Relaxed surfaces of ScOs2C2B (P63/mmc)

Miller indices refer to the conventional cell with roughly a = 3.0 Å, c = 16.3 Å. A slab's termination, or an adsorbate's site, needn't be the most stable one. Unless it was free, the lattice is the bulk crystal's, which may come from another functional.

A (10-13) slab (10 B, 20 C, 20 Os and 10 Sc atoms), relaxed in r2SCAN with the first 22 atoms held:
60
Lattice="3.0498 0 0 1.5249 17.7837 0 0 0 26.891" pbc="T T F"
Os 1.525 9.056 11.506
C 1.525 13.346 11.674
C 3.05 7.641 11.785
Sc 1.525 5.95 11.927
C 3.05 4.258 12.068
C 3.05 16.337 12.179
Os 1.525 2.843 12.347
Os 1.525 11.539 12.741
B 3.05 9.905 12.912
Sc 3.05 14.253 13.109
B 1.525 0.817 13.306
Os 1.525 16.967 13.476
Os 3.05 7.879 13.87
C 3.05 12.169 14.039
C 1.525 6.465 14.15
Sc 3.05 4.773 14.291
C 1.525 3.081 14.433
C 1.525 15.16 14.544
Os 3.05 1.667 14.712
Os 3.05 10.362 15.106
B 1.525 8.729 15.276
Sc 1.525 13.076 15.473
B 3.05 12.083 8.205
Os 1.525 13.733 8.245
C 1.525 2.77 8.314
Sc 3.05 16.523 8.317
B 1.525 4.247 8.535
Os 3.05 1.508 8.884
C 1.525 8.87 9.223
Os 3.05 10.268 9.247
C 1.525 5.435 9.439
C 3.05 14.529 9.352
Sc 3.05 7.262 9.463
C 1.525 17.426 9.704
Os 3.05 4.019 10.125
Os 3.05 12.704 10.45
B 1.525 11.057 10.588
Sc 1.525 15.399 10.725
B 3.05 1.959 10.904
Os 1.525 0.306 11.102
B 1.525 17.441 15.661
Os 3.05 15.829 15.772
Os 1.525 6.695 16.269
C 3.05 5.25 16.466
C 1.525 11.095 16.463
Sc 1.525 3.556 16.644
C 3.05 1.937 16.825
C 3.05 13.936 16.865
Os 1.525 0.554 17.003
Os 1.525 9.388 17.408
Sc 3.05 11.94 17.906
B 3.05 7.29 18.002
Os 1.525 14.713 17.969
B 3.05 16.265 17.954
Os 3.05 5.264 18.446
C 3.05 8.754 18.365
C 1.525 4.169 18.949
Sc 3.05 2.345 19.126
Os 1.525 17.24 19.156
C 1.525 0.754 19.371
